Relaxed structures: In0.4375Ga0.5625As/In0.5Al0.25Ga0.25P on GaAs(001)

Each layer is strained to the substrate's lattice, and an alloy is one quasirandom cell.

A superlattice of the two layers (Al5As24Ga19In24P24), relaxed in r2SCAN:
96
Lattice="7.9917 0 0 0 7.9917 0 0 0 35.095" pbc="T T T"
Ga 4.034 4.022 0.843
In 7.956 7.948 0.811
In 7.955 4.026 0.86
Ga 4.036 7.954 0.875
As 2.105 4.094 2.295
As 2.077 7.887 2.309
As 5.885 3.993 2.408
As 5.919 7.99 2.423
In 2.038 2.005 3.813
Ga 5.939 2.008 3.822
Ga 2.05 5.98 3.802
Ga 5.949 5.981 3.812
As 0.003 5.914 5.148
As 7.883 2.088 5.262
As 4 5.993 5.277
As 4.095 1.989 5.388
Ga 4.021 4.026 6.725
Ga 7.947 4.039 6.71
Ga 4.036 7.952 6.734
In 7.957 7.96 6.741
As 1.997 3.999 8.067
As 2.111 0.002 8.169
As 5.974 4.098 8.186
As 5.883 7.89 8.288
In 2.077 2.029 9.753
In 5.939 2.023 9.758
In 2.061 5.968 9.752
Ga 5.934 5.969 9.752
As 7.889 5.998 11.153
As 0.014 1.986 11.274
As 4.103 5.968 11.372
As 4.008 2.012 11.494
In 7.958 4.031 12.814
In 7.956 7.948 12.846
Ga 4.036 7.952 12.83
Ga 4.038 4.026 12.858
As 2.087 4.097 14.283
As 2.108 7.886 14.3
As 5.884 0 14.415
As 5.912 3.995 14.398
In 2.049 2.006 15.806
Ga 5.932 2.01 15.818
Ga 2.058 5.981 15.794
Ga 5.944 5.983 15.805
As 0.007 5.997 17.114
As 7.885 1.991 17.233
As 3.999 5.919 17.275
As 4.095 2.081 17.393
Ga 4.032 4.038 18.822
In 7.96 4.035 18.805
In 7.951 7.949 18.819
In 4.027 7.957 18.871
P 2.104 4.005 20.168
P 1.979 0.006 20.311
P 5.889 4.113 20.283
P 6.004 7.884 20.427
In 2.035 2.05 21.765
In 5.961 2.044 21.76
In 2.033 5.956 21.77
Al 5.96 5.955 21.766
P 7.884 5.878 23.128
P 0 2.11 23.24
P 4.108 5.997 23.24
P 3.999 2.003 23.349
Ga 4.025 4.029 24.592
Ga 7.955 4.028 24.582
Al 4.026 7.967 24.6
In 7.952 7.959 24.587
P 1.992 4.106 25.84
P 5.992 4.005 25.948
P 2.101 7.885 25.949
P 5.881 0.007 26.06
In 2.021 2.037 27.304
Ga 5.961 2.044 27.314
Al 2.023 5.958 27.297
Al 5.968 5.967 27.307
P 0 5.985 28.547
P 3.997 5.871 28.637
P 7.879 2.001 28.665
P 4.101 2.112 28.753
Ga 4.032 4.029 30.124
In 4.028 7.954 30.085
In 7.946 7.951 30.136
In 7.956 4.03 30.152
P 2.117 3.995 31.492
P 2.015 0.001 31.569
P 5.871 4.106 31.61
P 5.959 7.879 31.689
In 2.073 2.017 33.058
In 5.934 2.015 33.055
In 2.066 5.974 33.058
Al 5.937 5.976 33.059
P 7.888 5.962 34.356
P 0.007 2.013 34.473
P 4.113 5.994 34.583
P 4.006 1.988 34.695
